Relaxed crystal structures

InAlTe3 (Cc), relaxed in r2SCAN+rVV10:
{"group": "Cc", "cell": {"a": 12.957, "b": 7.479, "c": 8.155, "beta": 120.2}, "sites": [["Al", "4a", 0, 0.0679, 0], ["In", "4a", 0.3408, 0.1019, 0.0058], ["Te", "4a", 0.1298, 0.1036, 0.3795], ["Te", "4a", 0.4901, 0.0903, 0.4026], ["Te", "4a", 0.792, 0.0707, 0.338]]}

Mg3In2Te6 (C2), relaxed in r2SCAN+rVV10:
{"group": "C2", "cell": {"a": 14.224, "b": 6.302, "c": 8.971, "beta": 108.92}, "sites": [["Mg", "2b", 0, 0, 0.5], ["Mg", "4c", 0.1603, 0.4744, 0.3218], ["In", "4c", 0.3354, -0.0384, 0.1598], ["Te", "4c", -0.0007, 0.2014, 0.7722], ["Te", "4c", 0.8481, 0.7497, 0.9266], ["Te", "4c", 0.167, 0.726, 0.5831]]}

Li5InTe4 (P-42m), relaxed in r2SCAN+rVV10:
{"group": "P-42m", "cell": {"a": 6.391, "c": 6.567}, "sites": [["In", "1a", 0, 0, 0], ["Li", "1b", 0.5, 0.5, 0.5], ["Li", "1c", 0, 0, 0.5], ["Li", "1d", 0.5, 0.5, 0], ["Li", "2f", 0.5, 0, 0.5], ["Te", "4n", 0.2503, 0.2503, 0.2535]]}

LiInTe2 (Pna21), relaxed in r2SCAN+rVV10:
{"group": "Pna2_1", "cell": {"a": 7.787, "b": 9.091, "c": 7.407}, "sites": [["In", "4a", 0.0784, 0.1257, 0], ["Li", "4a", 0.0885, 0.6225, -0.0013], ["Te", "4a", 0.0799, 0.1311, 0.3784], ["Te", "4a", 0.0839, 0.6213, 0.3701]]}

RbInTe2 (C2/c), relaxed in r2SCAN+rVV10:
{"group": "C2/c", "cell": {"a": 12.376, "b": 12.37, "c": 17.295, "beta": 100.78}, "sites": [["Rb", "8f", 0.4712, 0.3137, 0.1083], ["Rb", "8f", 0.2773, 0.0698, 0.3804], ["In", "8f", 0.0974, 0.1824, 0.1571], ["In", "8f", 0.1505, 0.4322, 0.3364], ["Te", "4e", 0, 0.0418, 0.25], ["Te", "4e", 0, 0.5751, 0.25], ["Te", "8f", 0.1915, 0.047, 0.0582], ["Te", "8f", 0.2636, 0.3114, 0.2404], ["Te", "8f", 0.068, 0.2971, 0.4403]]}

LiInTe2 (P-4m2), relaxed in r2SCAN+rVV10:
{"group": "P-4m2", "cell": {"a": 4.464, "c": 6.507}, "sites": [["In", "1a", 0, 0, 0], ["Li", "1c", 0.5, 0.5, 0.5], ["Te", "2g", 0, 0.5, 0.261]]}
